Relaxed structures: Fm-3m BaSe(100) on P-4m2 CdZnTe2(100) [zincblende (110)]

4 cells of BaSe(100) on 3 of CdZnTe2(100), with [001] along [001]; the film is strained by +0.5% and −3.5% in the plane and +0.7% along its normal. The learned potential PET-MAD placed the film on the substrate, for up to three pairs of terminations. DFT then relaxed up to 6 Å on each side of the interface, with the rest of the substrate held and the rest of the film rigid, and the same atoms of each slab alone.

The interface (24 Ba, 15 Cd, 24 Se, 30 Te and 15 Zn atoms), relaxed in r2SCAN+rVV10:
108
Lattice="0 6.3806 0 -13.2915 0 0 0 0 53.76" pbc="T T F"
Te -8.863 1.645 6.991
Te -4.432 1.645 6.991
Te -0.002 1.645 6.991
Zn -11.079 2.778 7.78
Zn -6.649 2.778 7.78
Zn -2.219 2.778 7.78
Cd -13.29 0.088 9.335
Cd -8.86 0.088 9.335
Cd -4.429 0.088 9.335
Te -11.077 4.718 9.504
Te -6.646 4.718 9.504
Te -2.216 4.718 9.504
Te -8.861 1.727 11.66
Te -4.431 1.727 11.66
Te 0 1.727 11.66
Zn -11.076 3.19 11.66
Zn -6.646 3.19 11.66
Zn -2.215 3.19 11.66
Cd -8.861 0 13.875
Cd -4.431 0 13.875
Cd 0 0 13.875
Te -11.076 4.653 13.875
Te -6.646 4.653 13.875
Te -2.215 4.653 13.875
Te -8.861 1.727 16.09
Te -4.431 1.727 16.09
Te 0 1.727 16.09
Zn -11.076 3.19 16.09
Zn -6.646 3.19 16.09
Zn -2.215 3.19 16.09
Cd -8.861 0 18.305
Cd -4.431 0 18.305
Cd 0 0 18.305
Te -11.076 4.653 18.305
Te -6.646 4.653 18.305
Te -2.215 4.653 18.305
Te -8.861 1.727 20.521
Te -4.431 1.727 20.521
Te 0 1.727 20.521
Zn -11.076 3.19 20.521
Zn -6.646 3.19 20.521
Zn -2.215 3.19 20.521
Cd -8.853 6.299 22.64
Te -2.209 4.639 22.738
Te -11.138 4.696 22.668
Te -6.571 4.694 22.67
Cd -4.353 0.08 22.827
Cd -0.064 0.08 22.827
Te -8.85 1.799 24.736
Zn -11.16 3.168 24.805
Zn -6.543 3.172 24.811
Zn -2.204 3.292 25.035
Te -4.386 1.716 25.126
Te -0.023 1.713 25.128
Cd -8.849 5.954 26.247
Te -10.974 4.447 27.054
Te -6.718 4.456 27.06
Te -2.2 4.83 27.141
Cd -13.065 6.258 27.331
Cd -4.62 6.262 27.33
Se -12.253 0.019 30.031
Se -5.407 0.021 30.035
Ba -8.827 6.175 30.095
Ba -12.177 3.148 30.18
Ba -5.473 3.151 30.175
Se -8.827 2.966 30.351
Ba -2.183 6.202 30.367
Se -2.179 2.962 30.483
Se -8.825 6.231 33.432
Ba -8.823 3.047 33.52
Se -12.139 3.104 33.497
Se -5.508 3.105 33.494
Ba -12.144 6.289 33.519
Ba -5.505 6.29 33.519
Ba -2.178 3.052 33.603
Se -2.179 6.235 33.597
Ba -12.146 3.071 36.85
Se -8.823 3.071 36.85
Ba -5.5 3.071 36.85
Se -2.177 3.071 36.85
Se -12.146 6.262 36.85
Ba -8.823 6.262 36.85
Se -5.5 6.262 36.85
Ba -2.177 6.262 36.85
Se -12.146 3.071 40.179
Ba -8.823 3.071 40.179
Se -5.5 3.071 40.179
Ba -2.177 3.071 40.179
Ba -12.146 6.262 40.179
Se -8.823 6.262 40.179
Ba -5.5 6.262 40.179
Se -2.177 6.262 40.179
Ba -12.141 3.074 43.511
Se -8.822 3.076 43.507
Ba -5.495 3.074 43.511
Se -2.176 3.076 43.507
Se -12.145 6.266 43.507
Ba -8.818 6.265 43.511
Se -5.499 6.266 43.507
Ba -2.172 6.265 43.511
Se -12.142 3.075 46.782
Ba -8.82 3.074 46.762
Se -5.496 3.075 46.782
Ba -2.174 3.074 46.762
Ba -12.143 6.265 46.762
Se -8.819 6.266 46.782
Ba -5.497 6.265 46.762
Se -2.173 6.266 46.782

The strained slab of Fm-3m BaSe(100) alone (24 Ba and 24 Se atoms), relaxed in r2SCAN+rVV10:
48
Lattice="0 6.3806 0 -13.2915 0 0 0 0 30.24" pbc="T T F"
Ba -12.138 3.054 6.873
Se -8.814 3.055 6.853
Ba -5.492 3.054 6.873
Se -2.168 3.055 6.853
Se -12.137 6.245 6.853
Ba -8.815 6.245 6.873
Se -5.491 6.245 6.853
Ba -2.169 6.245 6.873
Se -12.14 3.055 10.127
Ba -8.817 3.054 10.123
Se -5.495 3.055 10.127
Ba -2.171 3.054 10.123
Ba -12.14 6.244 10.123
Se -8.817 6.245 10.127
Ba -5.494 6.244 10.123
Se -2.172 6.245 10.127
Ba -12.141 3.052 13.455
Se -8.819 3.052 13.455
Ba -5.496 3.052 13.455
Se -2.173 3.052 13.455
Se -12.141 6.242 13.455
Ba -8.819 6.242 13.455
Se -5.496 6.242 13.455
Ba -2.173 6.242 13.455
Se -12.141 3.052 16.784
Ba -8.819 3.052 16.784
Se -5.496 3.052 16.784
Ba -2.173 3.052 16.784
Ba -12.141 6.242 16.784
Se -8.819 6.242 16.784
Ba -5.496 6.242 16.784
Se -2.173 6.242 16.784
Ba -12.136 3.054 20.116
Se -8.817 3.056 20.113
Ba -5.491 3.054 20.116
Se -2.171 3.056 20.113
Se -12.14 6.246 20.113
Ba -8.813 6.245 20.116
Se -5.494 6.246 20.113
Ba -2.168 6.245 20.116
Se -12.137 3.055 23.387
Ba -8.815 3.055 23.368
Se -5.491 3.055 23.387
Ba -2.17 3.055 23.368
Ba -12.138 6.245 23.368
Se -8.814 6.246 23.387
Ba -5.493 6.245 23.368
Se -2.168 6.246 23.387

The interface (24 Ba, 15 Cd, 24 Se, 30 Te and 15 Zn atoms), relaxed in r2SCAN+rVV10:
108
Lattice="0 6.3806 0 -13.2915 0 0 0 0 53.76" pbc="T T F"
Te -11.08 4.465 6.912
Te -6.65 4.465 6.912
Te -2.219 4.465 6.912
Cd -8.865 5.92 7.631
Cd -4.434 5.92 7.631
Cd -0.004 5.92 7.631
Zn -11.079 3.23 9.218
Zn -6.648 3.23 9.218
Zn -2.218 3.23 9.218
Te -8.864 1.747 9.277
Te -4.434 1.747 9.277
Te -0.003 1.747 9.277
Cd -8.861 0 11.481
Cd -4.431 0 11.481
Cd 0 0 11.481
Te -11.076 4.653 11.481
Te -6.646 4.653 11.481
Te -2.215 4.653 11.481
Te -8.861 1.727 13.696
Te -4.431 1.727 13.696
Te 0 1.727 13.696
Zn -11.076 3.19 13.696
Zn -6.646 3.19 13.696
Zn -2.215 3.19 13.696
Cd -8.861 0 15.912
Cd -4.431 0 15.912
Cd 0 0 15.912
Te -11.076 4.653 15.912
Te -6.646 4.653 15.912
Te -2.215 4.653 15.912
Te -8.861 1.727 18.127
Te -4.431 1.727 18.127
Te 0 1.727 18.127
Zn -11.076 3.19 18.127
Zn -6.646 3.19 18.127
Zn -2.215 3.19 18.127
Cd -8.861 0 20.342
Cd -4.431 0 20.342
Cd 0 0 20.342
Te -11.076 4.653 20.342
Te -6.646 4.653 20.342
Te -2.215 4.653 20.342
Zn -11.062 3.148 22.5
Zn -2.233 3.149 22.5
Te -8.837 1.713 22.565
Te -4.458 1.713 22.565
Te -0.001 1.708 22.553
Zn -6.647 3.235 22.621
Te -11.029 4.691 24.645
Te -2.267 4.694 24.645
Cd -8.768 0.044 24.839
Cd -4.527 0.046 24.841
Cd -0.001 6.327 24.77
Te -6.647 4.615 24.922
Zn -11.082 2.718 26.3
Zn -2.218 2.721 26.302
Te -0.004 1.585 27.034
Te -8.885 1.648 27.116
Te -4.416 1.651 27.117
Zn -6.652 3.133 27.232
Se -6.657 3.573 29.685
Ba -6.659 0.321 30.139
Ba -10.064 3.363 30.286
Ba -3.255 3.364 30.29
Ba -0.014 0.201 30.388
Se -0.014 3.421 30.398
Se -9.996 0.144 30.478
Se -3.323 0.144 30.48
Se -6.66 0.244 33.476
Ba -9.985 0.199 33.637
Ba -3.335 0.2 33.639
Se -9.935 3.385 33.582
Ba -6.66 3.431 33.615
Se -3.385 3.386 33.584
Ba -0.014 3.402 33.638
Se -0.014 0.216 33.663
Se -9.983 0.211 36.934
Ba -6.661 0.211 36.934
Se -3.338 0.211 36.934
Ba -0.015 0.211 36.934
Ba -9.983 3.401 36.934
Se -6.661 3.401 36.934
Ba -3.338 3.401 36.934
Se -0.015 3.401 36.934
Ba -9.983 0.211 40.263
Se -6.661 0.211 40.263
Ba -3.338 0.211 40.263
Se -0.015 0.211 40.263
Se -9.983 3.401 40.263
Ba -6.661 3.401 40.263
Se -3.338 3.401 40.263
Ba -0.015 3.401 40.263
Se -9.982 0.215 43.591
Ba -6.655 0.214 43.595
Se -3.336 0.215 43.591
Ba -0.01 0.214 43.595
Ba -9.978 3.404 43.595
Se -6.659 3.405 43.591
Ba -3.333 3.404 43.595
Se -0.013 3.405 43.591
Ba -9.98 0.214 46.847
Ba -3.335 0.214 46.847
Ba -6.657 3.404 46.847
Ba -0.012 3.404 46.847
Se -6.656 0.215 46.866
Se -0.011 0.215 46.866
Se -9.979 3.405 46.866
Se -3.333 3.405 46.866
